Relaxed crystal structures

KRh6Sb4 (P-6m2), relaxed in r2SCAN:
{"group": "P-6m2", "cell": {"a": 7.617, "c": 4.02}, "sites": [["K", "1a", 0, 0, 0], ["Rh", "3j", 0.5357, 0.4643, 0], ["Rh", "3k", 0.2052, 0.7948, 0.5], ["Sb", "1c", "1/3", "2/3", 0], ["Sb", "3k", 0.8103, 0.1897, 0.5]]}

ScRh6P4 (P-6m2), relaxed in r2SCAN:
{"group": "P-6m2", "cell": {"a": 6.953, "c": 3.633}, "sites": [["Sc", "1a", 0, 0, 0], ["Rh", "3j", 0.5326, 0.4674, 0], ["Rh", "3k", 0.1926, 0.8074, 0.5], ["P", "1c", "1/3", "2/3", 0], ["P", "3k", 0.8135, 0.1865, 0.5]]}

LiRh6P4 (P-6m2), relaxed in r2SCAN:
{"group": "P-6m2", "cell": {"a": 6.995, "c": 3.526}, "sites": [["Li", "1a", 0, 0, 0], ["Rh", "3j", 0.5353, 0.4647, 0], ["Rh", "3k", 0.1951, 0.8049, 0.5], ["P", "1c", "1/3", "2/3", 0], ["P", "3k", 0.8159, 0.1841, 0.5]]}

LiRh6Si4 (P-6m2), relaxed in r2SCAN:
{"group": "P-6m2", "cell": {"a": 6.982, "c": 3.639}, "sites": [["Li", "1a", 0, 0, 0], ["Rh", "3j", 0.5338, 0.4662, 0], ["Rh", "3k", 0.1947, 0.8053, 0.5], ["Si", "1c", "1/3", "2/3", 0], ["Si", "3k", 0.8021, 0.1979, 0.5]]}

LaRh6Be3Si (P-6m2), relaxed in r2SCAN:
{"group": "P-6m2", "cell": {"a": 6.792, "c": 3.763}, "sites": [["La", "1a", 0, 0, 0], ["Rh", "3j", 0.5351, 0.4649, 0], ["Rh", "3k", 0.1965, 0.8035, 0.5], ["Si", "1c", "1/3", "2/3", 0], ["Be", "3k", 0.7815, 0.2185, 0.5]]}

LiRh6Be3Si (P-6m2), relaxed in r2SCAN:
{"group": "P-6m2", "cell": {"a": 6.642, "c": 3.689}, "sites": [["Li", "1a", 0, 0, 0], ["Rh", "3j", 0.5359, 0.4641, 0], ["Rh", "3k", 0.19, 0.81, 0.5], ["Si", "1c", "1/3", "2/3", 0], ["Be", "3k", 0.7872, 0.2128, 0.5]]}

LiRh6BP3 (P-6m2), relaxed in r2SCAN:
{"group": "P-6m2", "cell": {"a": 6.891, "c": 3.475}, "sites": [["Li", "1a", 0, 0, 0], ["Rh", "3j", 0.5342, 0.4658, 0], ["Rh", "3k", 0.199, 0.801, 0.5], ["B", "1c", "1/3", "2/3", 0], ["P", "3k", 0.8156, 0.1844, 0.5]]}

CaRh6SiP3 (P-6m2), relaxed in r2SCAN:
{"group": "P-6m2", "cell": {"a": 7.003, "c": 3.663}, "sites": [["Ca", "1a", 0, 0, 0], ["Rh", "3j", 0.5358, 0.4642, 0], ["Rh", "3k", 0.198, 0.802, 0.5], ["Si", "1c", "1/3", "2/3", 0], ["P", "3k", 0.8107, 0.1893, 0.5]]}

CeRh6Si4 (P-6m2), relaxed in r2SCAN:
{"group": "P-6m2", "cell": {"a": 6.977, "c": 3.788}, "sites": [["Ce", "1a", 0, 0, 0], ["Rh", "3j", 0.5323, 0.4677, 0], ["Rh", "3k", 0.1986, 0.8014, 0.5], ["Si", "1c", "1/3", "2/3", 0], ["Si", "3k", 0.7978, 0.2022, 0.5]]}

Rh4Be7 (P-6m2), relaxed in r2SCAN:
{"group": "P-6m2", "cell": {"a": 6.865, "c": 2.752}, "sites": [["Rh", "1a", 0, 0, 0], ["Rh", "3j", 0.5152, 0.4848, 0], ["Be", "3k", 0.1827, 0.8173, 0.5], ["Be", "1c", "1/3", "2/3", 0], ["Be", "3k", 0.8256, 0.1744, 0.5]]}

LiRh6SiP3 (P-6m2), relaxed in r2SCAN:
{"group": "P-6m2", "cell": {"a": 7.018, "c": 3.516}, "sites": [["Li", "1a", 0, 0, 0], ["Rh", "3j", 0.5367, 0.4633, 0], ["Rh", "3k", 0.1922, 0.8078, 0.5], ["Si", "1c", "1/3", "2/3", 0], ["P", "3k", 0.8139, 0.1861, 0.5]]}
